Relaxed surfaces of Y4N3 (R-3m)

Miller indices refer to the conventional cell with roughly a = 3.5 Å, c = 34.5 Å. A slab's termination, or an adsorbate's site, needn't be the most stable one. Unless it was free, the lattice is the bulk crystal's, which may come from another functional.

A (0001) slab (3 N and 4 Y atoms), relaxed in r2SCAN+D4:
7
Lattice="3.4795 0 0 -1.7397 3.0133 0 0 0 23.4974" pbc="T T F"
Y 0 0 7.634
N 1.74 1.004 8.862
Y 0 2.009 10.391
N 0 0 11.749
Y 1.74 1.004 13.107
N 0 2.009 14.635
Y 0 0 15.863

A (01-18) slab (15 N and 20 Y atoms), relaxed in r2SCAN+D4:
35
Lattice="3.4795 0 0 0 14.024 0 0 0 25.4207" pbc="T T F"
Y 0 3.265 7.589
N 1.74 1.801 7.839
Y 0 7.313 7.834
N 1.74 8.805 7.879
Y 0 10.622 7.931
N 1.74 12.309 7.9
Y 0 13.926 7.887
N 0 0.042 10.232
Y 1.74 1.671 10.174
N 0 7.055 10.168
N 0 10.561 10.246
Y 1.74 5.485 10.274
Y 1.74 8.881 10.304
Y 1.74 12.277 10.295
Y 0 13.94 12.648
N 1.74 5.336 12.655
Y 0 7.142 12.714
N 1.74 8.844 12.71
Y 0 10.547 12.707
Y 0 3.749 12.773
N 1.74 12.353 12.765
Y 1.74 5.412 15.125
Y 1.74 8.807 15.117
Y 1.74 12.204 15.147
Y 1.74 1.994 15.247
N 0 3.622 15.188
N 0 7.128 15.174
N 0 10.633 15.252
Y 0 3.763 17.534
N 1.74 5.38 17.521
Y 0 7.067 17.49
N 1.74 8.883 17.542
N 1.74 1.863 17.582
Y 0 10.376 17.587
Y 0 0.399 17.832

A (01-15) slab (12 N and 16 Y atoms), relaxed in r2SCAN+D4:
28
Lattice="3.4795 0 0 1.7397 12.543 0 0 0 25.8239" pbc="T T F"
Y 3.479 3.533 7.572
N 1.74 2.185 8.12
Y 3.479 0.384 8.572
N 3.479 11.353 8.906
Y 1.74 9.707 9.232
N 3.479 7.955 9.556
Y 1.74 6.456 9.704
Y 1.74 2.604 10.446
N 3.479 1.005 10.851
Y 3.479 11.803 11.236
N 1.74 10.115 11.526
Y 3.479 8.468 11.884
N 1.74 6.665 12.164
Y 3.479 5.164 12.579
Y 3.479 1.346 13.245
N 3.479 12.389 13.66
Y 1.74 10.586 13.939
N 3.479 8.938 14.298
Y 1.74 7.251 14.588
N 3.479 5.505 14.973
Y 1.74 3.906 15.378
Y 1.74 0.055 16.12
N 1.74 11.099 16.268
Y 3.479 9.346 16.592
N 1.74 7.7 16.918
Y 3.479 6.126 17.252
N 1.74 4.325 17.704
Y 3.479 2.978 18.252

A (0 1 -1 29) slab (30 N and 40 Y atoms), relaxed in r2SCAN+D4 with the first 30 atoms held:
70
Lattice="3.4795 0 0 1.7397 31.3142 0 0 0 28.4553" pbc="T T F"
Y 1.74 22.569 11.957
Y 1.74 31.254 12.074
N 1.74 18.389 12.31
Y 1.74 14.088 12.356
N 1.74 9.853 12.569
N 1.74 1.317 12.827
Y 1.74 5.618 12.781
Y 3.479 19.766 13.063
Y 3.479 28.451 13.18
N 3.479 15.586 13.416
Y 3.479 11.285 13.462
N 3.479 7.05 13.675
Y 3.479 2.815 13.887
N 1.74 29.828 13.933
Y 1.74 16.963 14.169
Y 1.74 25.648 14.286
N 1.74 12.783 14.522
Y 1.74 8.482 14.568
N 1.74 4.247 14.781
Y 1.74 0.012 14.993
N 3.479 27.025 15.039
Y 3.479 14.16 15.275
Y 3.479 22.845 15.392
N 3.479 9.98 15.628
Y 3.479 5.679 15.674
N 3.479 1.444 15.887
N 1.74 24.222 16.145
Y 1.74 28.523 16.099
Y 1.74 11.358 16.381
Y 1.74 20.042 16.498
Y 3.479 11.228 7.677
N 1.74 12.392 8.519
Y 1.74 16.914 8.463
Y 1.74 8.352 8.714
N 3.479 18.193 9.337
Y 3.479 13.953 9.435
N 3.479 9.725 9.49
Y 3.479 5.539 9.844
N 1.74 15.461 10.269
Y 1.74 19.654 10.255
N 1.74 6.93 10.613
Y 1.74 11.203 10.584
N 1.74 24.402 10.875
Y 3.479 25.605 10.881
Y 1.74 2.74 10.952
N 3.479 21.028 11.244
Y 3.479 16.839 11.302
N 3.479 12.674 11.44
N 3.479 4.123 11.725
Y 3.479 8.409 11.664
N 1.74 7.175 16.73
Y 1.74 2.888 16.792
N 3.479 29.937 17.015
N 3.479 21.583 17.212
Y 3.479 25.772 17.153
Y 3.479 8.557 17.503
Y 3.479 17.006 17.574
N 1.74 18.209 17.581
N 3.479 4.367 17.842
Y 3.479 0.095 17.872
Y 1.74 22.958 18.2
N 1.74 27.151 18.186
Y 1.74 5.758 18.612
N 1.74 1.573 18.966
Y 3.479 28.658 19.02
N 3.479 24.419 19.118
Y 3.479 2.946 19.742
N 1.74 30.22 19.936
Y 1.74 25.698 19.992
Y 1.74 0.069 20.778

A (0 1 -1 11) slab (15 N and 20 Y atoms), relaxed in r2SCAN+D4:
35
Lattice="3.4795 0 0 1.7397 15.943 0 0 0 25.3256" pbc="T T F"
Y 1.74 6.158 7.627
N 3.479 7.598 7.909
Y 1.74 9.379 8.262
N 3.479 11.036 8.487
Y 1.74 12.628 8.72
Y 3.479 0.061 8.909
N 3.479 14.518 8.947
Y 3.479 3.86 9.705
N 1.74 5.453 9.843
Y 3.479 7.258 10.312
N 1.74 8.928 10.533
Y 3.479 10.622 10.857
N 1.74 12.397 11.06
Y 3.479 14.004 11.228
Y 1.74 1.754 11.856
N 3.479 3.363 12.021
Y 1.74 5.133 12.38
N 3.479 6.827 12.663
Y 1.74 8.521 12.946
N 3.479 10.291 13.304
Y 1.74 11.9 13.47
Y 1.74 15.592 14.097
N 1.74 1.257 14.266
Y 3.479 3.032 14.468
N 1.74 4.726 14.793
Y 3.479 6.396 15.013
N 1.74 8.2 15.483
Y 3.479 9.794 15.621
Y 3.479 13.593 16.417
N 1.74 15.079 16.379
Y 1.74 1.026 16.605
N 3.479 2.618 16.838
Y 1.74 4.275 17.064
N 3.479 6.056 17.416
Y 1.74 7.496 17.698

A (1 2 -3 20) slab (33 N and 44 Y atoms), relaxed in r2SCAN+D4:
77
Lattice="9.2058 0 0 -2.6302 13.7752 0 0 0 25.6649" pbc="T T F"
Y 3.077 0.937 7.749
Y 2.311 4.222 7.743
N 1.309 2.189 8.198
N 0.568 5.372 8.307
Y 7.167 10.209 8.262
N -0.427 8.947 8.375
Y -1.183 6.866 8.544
Y -0.062 0.352 8.68
Y 8.471 3.585 8.769
N 5.814 8.462 9.109
N 7.257 1.512 9.187
N 6.605 4.995 9.204
Y 3.919 9.595 9.305
Y 5.313 3.04 9.539
Y 4.703 6.348 9.561
Y 3.3 13.475 9.581
N 3.919 0.894 9.846
N 3.274 4.407 9.859
N 2.762 7.868 10.112
Y 0.714 9.044 10.178
Y 1.965 2.363 10.545
Y 1.348 5.721 10.458
Y -0.036 12.776 10.508
N 0.64 0.274 10.924
N -0.606 7.156 10.928
N -0.001 3.721 10.983
Y 6.653 8.45 11.242
Y 7.251 5.087 11.444
Y 7.889 1.735 11.485
Y 5.893 12.162 11.466
N 3.907 13.415 11.834
N 5.885 3.108 11.856
N 5.293 6.575 11.868
Y 3.314 7.811 12.29
Y 4.58 1.124 12.362
Y 3.953 4.461 12.354
Y 2.603 11.549 12.441
N 2.63 2.475 12.832
N 0.634 12.79 12.792
N 1.996 5.936 12.873
Y 0.027 7.177 13.224
Y 1.307 0.49 13.31
Y 0.681 3.827 13.302
Y -0.684 10.915 13.375
N 8.581 1.842 13.809
N 7.929 5.31 13.831
N 6.543 12.151 13.797
Y 6.577 3.216 14.18
Y 5.943 6.564 14.199
Y 4.585 13.639 14.221
Y 5.183 10.276 14.423
N 5.261 1.229 14.682
N 4.621 4.677 14.741
N 3.237 11.569 14.737
Y 3.295 2.588 15.12
Y 2.666 5.95 15.157
Y 1.282 13.004 15.207
Y 1.916 9.682 15.487
N -0.132 10.858 15.553
N 1.987 0.544 15.806
N 1.341 4.057 15.819
Y -0.052 1.911 16.126
Y -0.67 5.251 16.084
Y -2.073 12.378 16.104
Y -1.289 9.131 16.359
N 7.209 3.438 16.478
N 5.231 13.731 16.461
N 6.022 10.264 16.556
Y 5.995 1.366 16.895
Y 5.323 4.599 16.985
Y 3.813 11.86 17.121
N 3.058 9.779 17.29
Y 4.669 8.517 17.403
N 2.062 13.354 17.358
N 3.951 2.762 17.467
Y 2.95 0.729 17.921
Y 2.184 4.014 17.916

A (1 2 -3 20) slab (33 N and 44 Y atoms), relaxed in r2SCAN+D4:
77
Lattice="9.2058 0 0 -2.6302 13.7752 0 0 0 27.4207" pbc="T T F"
Y 2.277 11.733 7.648
N 0.429 12.641 8.219
Y 1.12 0.295 8.625
Y -0.776 10.873 8.646
N 8.446 1.619 9.138
N 6.565 12.148 9.122
Y 6.524 2.986 9.443
Y 5.193 10.306 9.53
Y 4.582 13.595 9.592
N 3.202 11.54 9.738
N 4.607 4.404 10.032
Y 2.925 5.809 10.041
N 5.316 1.25 10.067
Y 1.263 13.033 10.424
Y 3.374 2.554 10.501
Y 1.915 9.619 10.463
N 1.94 0.607 10.766
N 1.484 4.218 10.916
N -0.054 10.839 10.854
Y -0.463 5.328 11.068
Y 0.022 1.97 11.25
Y -2.013 12.332 11.436
Y -1.362 8.972 11.465
N 7.341 3.518 11.627
N 5.874 10.255 11.778
N 5.244 13.722 11.839
Y 5.374 4.705 12.086
Y 5.931 1.272 12.334
Y 3.924 11.736 12.341
Y 4.542 8.383 12.379
N 2.575 9.63 12.737
N 3.97 2.778 12.751
N 1.968 13.106 12.769
Y 2.019 4.075 13.14
Y 2.639 0.693 13.226
Y 0.642 11.114 13.26
Y 1.267 7.737 13.364
N 0.692 2.191 13.702
N -0.692 9.002 13.719
N -1.315 12.484 13.71
Y 7.939 3.455 14.057
Y 8.563 0.078 14.161
Y 6.566 10.499 14.195
Y 7.187 7.118 14.281
N 6.631 1.563 14.683
N 5.236 8.415 14.669
N 4.608 11.862 14.651
Y 4.664 2.81 15.042
Y 3.275 9.921 15.087
Y 2.652 13.232 15.08
Y 3.832 6.487 15.335
N 3.332 0.938 15.643
N 1.332 11.246 15.581
N 1.865 7.675 15.794
Y 1.362 2.22 15.956
Y -0.617 12.636 15.984
Y -0.022 9.223 16.171
Y 0.463 5.865 16.353
N 7.722 6.975 16.505
N 0.054 0.353 16.567
N -1.94 10.586 16.654
Y 5.832 8.638 16.92
Y 7.291 1.574 16.957
Y 5.313 11.935 16.997
Y 6.281 5.384 17.379
N 4.599 6.789 17.389
N 3.89 9.943 17.354
N 3.374 13.428 17.683
Y 1.994 11.373 17.828
Y 4.013 0.887 17.891
Y 2.682 8.207 17.977
N 0.76 9.574 18.283
N 0.01 12.82 18.299
Y 0.776 0.32 18.775
Y -1.12 10.898 18.796
N 6.147 12.327 19.202
Y 4.298 13.235 19.773

A (1 1 -2 30) slab (33 N and 44 Y atoms), relaxed in r2SCAN+D4:
77
Lattice="6.0266 0 0 2.0089 20.8511 0 0 0 27.8935" pbc="T T F"
Y 5.883 16.837 7.784
Y 3.041 15.403 8.656
N 4.089 17.423 8.86
Y 5.002 19.828 9.167
N 3.833 1.051 9.491
Y 4.772 3.173 9.473
Y 6.044 13.899 9.52
N 7.04 16.064 9.596
N 5.625 5.2 9.748
Y 2.119 18.305 10.044
N 3.138 20.408 10.334
Y 3.972 6.255 10.385
Y 3.019 12.427 10.448
Y 2.012 1.734 10.533
N 4.013 14.559 10.567
N 3.02 4.016 10.657
Y 5.057 16.846 10.984
N 6.06 19.051 11.11
Y 5.067 0.355 11.312
Y 0.968 4.825 11.375
Y 6.009 10.919 11.354
N 5.967 2.636 11.515
N 7.025 13.09 11.476
Y 2.019 15.38 11.889
N 3.017 17.58 12.097
Y 3.006 9.459 12.322
N 4.018 11.612 12.412
Y 4.044 19.753 12.383
N 2.981 1.248 12.639
Y 3.997 3.404 12.646
Y 5.028 13.91 12.783
N 6.041 16.117 13.037
Y 5.998 7.984 13.279
N 0.977 10.14 13.325
Y 7.052 18.322 13.274
N 2.02 20.612 13.582
Y 0.982 1.912 13.661
Y 1.998 12.448 13.688
N 3.013 14.652 13.947
Y 3.036 6.541 14.233
Y 4.028 16.856 14.206
N 4.006 8.692 14.311
Y 4.046 0.469 14.614
Y 5.001 10.982 14.619
N 5.049 19.164 14.568
N 6.013 13.188 14.856
Y 7.026 15.395 15.11
Y 6.047 5.049 15.247
N 1.037 7.205 15.254
Y 1.982 9.551 15.511
N 2.009 17.692 15.482
Y 3.02 19.846 15.571
N 3.01 11.724 15.796
Y 4.007 13.925 16.004
N 4.077 5.817 16.379
N 5.028 16.215 16.417
Y 3.05 3.628 16.518
Y 6.044 18.385 16.54
Y 4.978 8.098 16.581
N 5.993 10.253 16.783
Y 6.997 12.459 16.909
N 0.997 4.437 17.237
N 2.013 14.745 17.326
Y 2.006 6.719 17.36
Y 3.008 16.878 17.445
Y 6.072 2.198 17.508
N 2.889 8.896 17.56
Y 3.908 11 17.849
N 4.419 3.253 18.146
N 5.013 13.241 18.298
Y 5.272 5.28 18.42
N 6.212 7.403 18.403
Y 6.009 15.405 18.374
Y 1.024 9.477 18.727
N 1.938 11.881 19.034
Y 2.986 13.902 19.238
Y 6.17 12.467 20.11

A (1 2 -3 14) slab (30 N and 40 Y atoms), relaxed in r2SCAN+D4:
70
Lattice="9.2058 0 0 0 12.6631 0 0 0 25.6214" pbc="T T F"
Y 7.003 11.84 7.619
N 8.706 10.758 7.942
Y 2.311 5.957 8.021
N 0.565 7.191 8.407
Y 8.013 8.683 8.431
Y 3.164 2.709 8.502
N 5.759 10.329 8.744
N 1.329 4.008 8.773
Y 3.848 11.468 8.765
Y 8.461 5.491 9.123
N 6.599 6.962 9.356
Y 9.145 2.285 9.501
Y 4.693 8.319 9.514
Y 0.648 11.126 9.721
N 2.698 9.93 9.845
N 7.286 3.539 9.864
Y 5.305 5.08 9.995
N 3.261 6.464 10.104
Y 5.929 1.792 10.444
Y 1.343 7.871 10.47
N 3.934 3.036 10.636
N 8.578 9.361 10.732
Y 6.617 10.672 10.869
Y 1.986 4.556 11.052
N 9.193 5.961 11.28
Y 2.608 1.25 11.539
Y 7.231 7.381 11.568
N 0.643 2.534 11.747
N 5.27 8.907 11.763
Y 3.294 10.189 12.005
Y 7.867 4.073 12.098
N 5.885 5.494 12.289
Y 8.545 0.791 12.638
Y 3.953 6.9 12.572
N 6.567 2.064 12.772
N 1.981 8.443 12.849
Y 4.595 3.607 13.05
Y 0.003 9.716 12.983
N 2.663 5.013 13.332
Y 0.681 6.434 13.524
Y 5.255 0.318 13.616
N 3.279 1.601 13.858
N 7.905 7.973 13.875
Y 1.317 3.127 14.054
Y 5.94 9.257 14.083
N 8.561 4.546 14.341
Y 6.563 5.952 14.569
Y 1.931 12.498 14.753
N 9.176 1.147 14.89
N 4.614 7.471 14.986
Y 7.205 2.636 15.152
Y 2.619 8.716 15.178
N 5.288 4.044 15.518
Y 3.243 5.427 15.627
N 5.851 0.577 15.776
N 1.262 6.969 15.757
Y 7.901 12.045 15.9
Y 3.856 2.188 16.107
Y 8.609 8.222 16.12
N 1.95 3.546 16.266
Y 0.088 5.017 16.499
N 7.219 6.499 16.848
N 2.789 0.178 16.878
Y 4.7 11.702 16.856
Y 5.384 7.799 17.119
Y 0.536 1.824 17.19
N 7.983 3.317 17.214
Y 6.237 4.55 17.6
N 9.048 12.412 17.679
Y 1.546 11.33 18.003

A (1 2 -3 14) slab (30 N and 40 Y atoms), relaxed in r2SCAN+D4 with the first 26 atoms held:
70
Lattice="9.2058 0 0 0 12.6631 0 0 0 25.5151" pbc="T T F"
N 6.576 2.071 10.913
N 1.973 8.437 10.929
Y 0 9.691 11.091
Y 4.603 3.624 11.213
N 2.63 5.015 11.438
Y 0.658 6.405 11.663
Y 5.26 0.338 11.785
N 3.288 1.592 11.947
N 7.891 7.959 11.963
Y 5.918 9.213 12.124
Y 1.315 3.146 12.247
N 8.548 4.537 12.472
Y 6.576 5.927 12.696
Y 1.973 12.523 12.819
N 0 1.114 12.98
N 4.603 7.481 12.996
Y 2.63 8.735 13.158
Y 7.233 2.668 13.28
N 5.26 4.059 13.505
Y 3.288 5.449 13.73
Y 7.891 12.045 13.852
N 5.918 0.636 14.014
N 1.315 7.003 14.03
Y 8.548 8.257 14.192
Y 3.945 2.19 14.314
N 1.973 3.581 14.539
Y 8.929 2.338 7.604
Y 0.52 11.011 7.874
N 7.066 3.35 8.006
N 2.168 9.819 8.124
Y 5.095 4.877 8.187
N 3.247 6.251 8.539
Y 1.467 7.761 8.571
Y 5.814 1.71 8.704
N 8.391 9.425 8.938
N 3.966 3.078 8.989
Y 6.49 10.559 8.956
Y 1.958 4.587 9.227
N 0.027 6.056 9.484
Y 2.6 1.328 9.629
N 0.605 2.574 9.718
Y 7.341 7.4 9.666
Y 3.281 10.199 9.907
N 5.339 8.975 9.986
Y 7.857 4.114 10.123
N 5.917 5.527 10.274
Y 3.994 6.915 10.586
Y 8.533 0.792 10.688
Y 9.202 4.997 14.734
Y 4.541 11.517 14.993
N 7.231 6.511 15.128
N 2.586 0.135 15.257
Y 5.242 7.766 15.288
Y 0.672 1.691 15.375
N 7.946 3.123 15.706
Y 5.872 4.515 15.81
N 3.898 6.045 15.945
Y 1.157 11.075 15.987
N 8.434 12.236 16.036
Y 6.527 1.269 16.275
Y 2.019 7.3 16.274
N 4.557 2.613 16.509
Y 2.698 4.102 16.711
N 0.653 5.555 17.02
N 5.315 12.148 16.982
Y 7.031 10.831 17.187
Y 8.025 6.87 17.25
Y 3.367 0.938 17.365
N 1.455 2.358 17.448
Y 8.887 3.61 17.791

A (0 1 -1 35) slab (33 N and 44 Y atoms), relaxed in r2SCAN+D4 with the first 38 atoms held:
77
Lattice="3.4795 0 0 1.7397 36.9863 0 0 0 27.7736" pbc="T T F"
Y 3.479 6.475 11.505
N 3.479 10.715 11.546
Y 3.479 14.956 11.587
Y 3.479 23.445 11.696
N 3.479 19.252 11.798
N 3.479 36.301 12.23
Y 3.479 32.107 12.332
Y 1.74 3.611 12.441
N 1.74 7.851 12.482
Y 1.74 12.091 12.523
Y 1.74 20.581 12.632
N 1.74 16.388 12.734
N 1.74 33.437 13.166
Y 1.74 29.243 13.268
Y 3.479 0.747 13.378
N 3.479 4.987 13.419
Y 3.479 9.227 13.459
Y 3.479 17.717 13.569
N 3.479 13.523 13.671
N 3.479 30.573 14.103
Y 3.479 26.379 14.205
Y 3.479 34.869 14.314
N 1.74 2.123 14.355
Y 1.74 6.363 14.396
Y 1.74 14.853 14.505
N 1.74 10.659 14.607
N 1.74 27.709 15.039
Y 1.74 23.515 15.141
Y 3.479 3.499 15.332
Y 1.74 32.005 15.25
N 1.74 36.245 15.291
Y 3.479 11.989 15.442
N 3.479 7.795 15.544
N 3.479 24.844 15.975
Y 3.479 20.651 16.078
Y 3.479 29.141 16.187
N 3.479 33.381 16.228
Y 1.74 0.635 16.269
Y 3.479 9.529 7.689
Y 1.74 6.592 8.55
N 1.74 10.641 8.599
Y 1.74 15.189 8.784
N 3.479 7.914 9.403
Y 3.479 3.718 9.509
Y 3.479 12.152 9.602
N 3.479 16.435 9.74
Y 1.74 0.846 10.444
N 1.74 5.052 10.358
N 1.74 13.612 10.497
Y 1.74 9.321 10.588
Y 1.74 17.846 10.737
Y 1.74 26.699 11.035
N 3.479 2.187 11.298
Y 1.74 34.97 11.373
N 1.74 22.313 11.481
N 3.479 25.788 11.937
Y 1.74 9.127 16.392
N 1.74 4.925 16.475
N 1.74 22.159 16.859
Y 1.74 17.546 16.969
N 3.479 18.753 17.037
Y 1.74 26.304 17.04
N 1.74 30.515 17.244
Y 1.74 34.79 17.186
Y 3.479 6.263 17.333
N 3.479 2.058 17.417
Y 3.479 23.481 17.94
Y 3.479 31.988 18.136
N 3.479 27.661 18.158
Y 1.74 3.394 18.263
N 3.479 36.188 18.368
N 1.74 24.864 18.971
Y 1.74 29.012 19.057
Y 3.479 0.519 19.227
N 1.74 33.453 19.165
Y 3.479 26.083 19.895
Y 3.479 34.574 20.087

A (1 1 -2 21) slab (27 N and 36 Y atoms), relaxed in r2SCAN+D4:
63
Lattice="6.0266 0 0 -1.0044 16.7455 0 0 0 28.4262" pbc="T T F"
Y 0.849 4.014 7.757
Y -0.267 7.081 8.553
N 5.079 4.896 8.706
Y 4.028 2.788 8.882
N 4.055 7.887 9.578
N 1.976 3.652 9.675
Y 3.015 5.894 9.724
Y 1.002 1.467 10.014
Y 2.23 9.119 10.4
N 0.973 6.949 10.514
N 2.756 11.254 10.575
N 5.002 2.374 10.921
Y -0.012 4.648 10.899
Y 0.998 12.243 10.94
Y 3.99 0.202 11.217
Y 5.106 7.912 11.608
N 0.087 10.199 11.612
N 4.002 5.621 11.85
N 1.99 1.094 12.106
Y 3.009 3.402 12.057
Y 4.104 11.124 12.224
Y -0.028 15.704 12.459
N 3.09 8.894 12.651
Y 2.048 6.582 12.835
N 1.019 4.391 13.033
Y -0.005 2.159 13.213
N 3.975 16.565 13.324
Y 1.119 9.824 13.544
Y 2.94 14.445 13.674
N 0.062 7.669 13.894
Y 5.036 5.34 14.019
N 4.018 3.126 14.213
Y 3 0.912 14.408
N 0.943 15.328 14.532
Y 4.091 8.552 14.753
Y -0.115 13.174 14.882
N 3.056 6.432 15.102
Y 2.014 4.093 15.213
N 0.99 1.861 15.393
Y 4.983 16.415 15.591
N 3.941 14.103 15.776
Y 1.033 7.293 15.967
Y 2.927 11.873 16.202
N 0.019 5.158 16.32
Y 5.026 2.85 16.37
N 4.033 0.63 16.576
N 0.917 12.798 16.814
Y 1.925 15.085 16.818
Y 4.046 6.05 17.21
Y 2.021 1.604 17.527
N 3.034 3.877 17.505
Y 0.006 10.754 17.486
N 4.275 11.743 17.851
N 0.031 16.048 17.913
Y 4.801 13.878 18.026
Y 1.007 4.785 18.413
Y 5.021 0.357 18.702
N 0.032 2.6 18.751
N 2.976 15.11 18.849
Y 4.008 3.463 19.545
N 2.957 1.356 19.72
Y 1.272 15.916 19.873
Y 1.159 2.237 20.669

A (1 0 -1 31) slab (30 N and 40 Y atoms), relaxed in r2SCAN+D4 with the first 34 atoms held:
70
Lattice="3.4795 0 0 -1.7397 33.191 0 0 0 28.2076" pbc="T T F"
Y 0 12.727 11.824
N 0 25.593 11.774
Y 1.74 5.181 11.962
Y 1.74 30.837 12.072
Y 0 23.291 12.21
N 0 10.425 12.26
N 1.74 2.827 12.539
N 1.74 28.42 12.817
Y 1.74 15.554 12.867
Y 0 8.008 13.005
Y 1.74 0.473 13.116
N 1.74 13.251 13.303
Y 1.74 26.118 13.253
N 0 5.654 13.582
Y 0 18.38 13.911
N 0 31.247 13.861
Y 1.74 10.835 14.049
Y 0 3.299 14.159
N 0 16.078 14.347
Y 0 28.945 14.297
N 1.74 8.481 14.626
N 0 0.883 14.904
Y 1.74 21.207 14.954
Y 0 13.662 15.092
Y 1.74 6.126 15.203
Y 1.74 31.772 15.34
N 1.74 18.905 15.39
N 0 11.307 15.669
N 1.74 3.71 15.948
Y 0 24.034 15.998
Y 1.74 16.489 16.135
Y 0 8.953 16.246
Y 1.74 1.408 16.384
N 0 21.732 16.434
Y 0 1.099 7.68
N 1.74 32.259 8.401
Y 1.74 4.127 8.643
Y 1.74 29.953 8.894
N 1.74 1.839 9.076
N 1.74 27.536 9.631
Y 0 7.038 9.707
Y 1.74 25.326 9.947
Y 0 32.667 9.885
N 0 4.716 10.116
N 0 30.31 10.341
Y 1.74 9.885 10.754
Y 0 2.325 10.925
Y 1.74 20.668 10.925
N 1.74 22.793 10.958
Y 0 27.988 10.992
N 1.74 7.569 11.206
N 0 -0.001 11.555
N 1.74 14.135 16.652
N 0 6.565 17.001
Y 0 19.337 17.216
N 1.74 24.533 17.249
Y 1.74 11.809 17.282
Y 1.74 26.657 17.282
Y 0 4.25 17.453
N 0 17.016 17.866
N 1.74 9.418 18.091
Y 0 14.658 18.322
Y 1.74 22 18.26
Y 1.74 7.097 18.501
N 1.74 19.789 18.576
N 0 12.295 19.131
Y 1.74 17.372 19.314
Y 0 10.007 19.564
N 1.74 15.066 19.806
Y 1.74 13.035 20.527

A (1 1 -2 27) slab (30 N and 40 Y atoms), relaxed in r2SCAN+D4 with the first 33 atoms held:
70
Lattice="6.0266 0 0 -1.0044 19.4233 0 0 0 28.085" pbc="T T F"
Y 0 12.369 11.768
Y 2.009 16.796 11.919
Y 5.022 1.784 12.048
N 3.013 19.002 11.984
Y 1.004 6.211 12.199
N 0 4.095 12.256
N 4.018 13.083 12.74
Y 3.013 10.967 12.797
Y 5.022 15.394 12.949
N 0 17.599 13.013
Y 2.009 0.381 13.077
Y 4.018 4.809 13.229
N 3.013 2.692 13.286
Y 0 9.564 13.827
N 1.004 11.68 13.77
Y 2.009 13.992 13.978
N 3.013 16.197 14.043
Y 4.018 18.402 14.107
N 0 1.29 14.315
Y 1.004 3.406 14.258
N 4.018 10.278 14.799
Y 3.013 8.162 14.856
Y 5.022 12.589 15.008
N 0 14.794 15.072
Y 1.004 17 15.136
Y 4.018 2.004 15.288
N 2.009 19.311 15.345
N 1.004 8.875 15.829
Y 0 6.759 15.886
Y 2.009 11.187 16.037
N 3.013 13.392 16.101
Y 4.018 15.597 16.166
Y 1.004 0.601 16.317
Y -0.155 17.948 7.74
Y 3.035 16.591 8.698
N 4.066 18.693 8.788
Y 5.866 1.495 8.914
N 0.994 17.333 9.603
Y 0.011 15.149 9.663
Y 3.046 0.151 9.886
N 4.066 2.301 10.006
Y 4.958 4.66 10.095
N 5.678 6.652 10.577
Y 3.019 13.771 10.706
N 4 15.895 10.678
N 0.997 0.997 10.89
Y 5.029 18.172 10.921
Y 2.089 3.181 11.002
Y 3.944 7.648 11.042
N 3.039 5.391 11.287
N 0.998 14.49 11.705
N 5.031 17.896 16.382
N 4.02 7.486 16.714
Y 3.127 5.368 17.066
Y 4.992 9.713 17.241
N -0.008 12.021 17.163
Y 0.998 14.215 17.174
N 2.026 16.509 17.408
Y 3.012 18.647 17.364
N 1.339 6.257 17.476
N 2.975 10.711 18.044
Y 1.948 8.329 18.081
Y 3.962 12.792 18.206
Y 0.006 17.262 18.397
N 5.047 15.085 18.495
N 0.295 9.421 18.917
Y 1.108 11.33 19.209
N 1.98 13.838 19.332
Y 3.029 15.828 19.379
Y 0.185 14.46 20.357

A (1 0 -1 34) slab (33 N and 44 Y atoms), relaxed in r2SCAN+D4 with the first 32 atoms held:
77
Lattice="3.4795 0 0 0 36.033 0 0 0 27.8751" pbc="T T F"
Y 1.74 5.193 11.851
N 0 10.442 11.997
N 1.74 28.447 12.033
Y 0 33.696 12.18
N 1.74 2.856 12.496
Y 1.74 15.587 12.456
Y 1.74 26.158 12.536
Y 0 8.048 12.812
N 1.74 13.298 12.958
N 0 31.302 12.995
Y 1.74 0.519 13.141
Y 0 18.443 13.417
N 0 5.712 13.457
Y 0 29.014 13.497
Y 1.74 10.904 13.773
N 0 16.154 13.919
N 1.74 34.158 13.956
Y 0 3.375 14.102
N 1.74 8.568 14.418
Y 1.74 21.299 14.378
Y 1.74 31.87 14.458
Y 0 13.76 14.734
N 0 0.981 14.917
N 1.74 19.01 14.881
Y 1.74 6.231 15.063
Y 0 24.155 15.339
N 0 11.424 15.379
Y 0 34.726 15.419
Y 1.74 16.616 15.696
N 0 21.866 15.842
N 1.74 3.837 15.878
Y 0 9.087 16.024
Y 0 1.06 7.685
Y 1.74 29.593 8.098
N 0 35.122 8.486
Y 1.74 4.082 8.569
N 1.74 27.516 8.879
Y 0 32.868 8.875
N 1.74 1.821 9.072
Y 1.74 25.256 9.353
Y 0 6.996 9.544
N 0 30.255 9.484
N 0 4.688 10.035
Y 1.74 35.508 9.956
Y 1.74 20.711 10.289
N 1.74 22.863 10.259
Y 0 27.96 10.301
Y 1.74 9.861 10.51
N 1.74 33.156 10.475
Y 0 2.333 10.904
N 0 25.583 10.861
N 1.74 7.565 11.031
Y 1.74 30.866 11.195
Y 0 12.724 11.481
N 0 0.02 11.612
Y 0 23.3 11.56
N 1.74 14.28 16.281
Y 1.74 1.56 16.398
Y 0 19.495 16.702
N 1.74 24.441 16.661
Y 1.74 26.839 16.729
N 0 6.722 16.849
Y 1.74 11.973 16.977
Y 0 30.003 17.155
N 0 27.96 17.332
Y 0 4.425 17.369
N 0 17.191 17.409
Y 1.74 22.244 17.527
N 1.74 9.607 17.854
Y 0 14.854 17.94
N 1.74 19.958 18.049
Y 1.74 7.299 18.334
N 0 12.508 18.814
Y 1.74 17.609 18.845
Y 0 10.236 19.309
N 1.74 15.295 19.409
Y 1.74 13.291 20.188
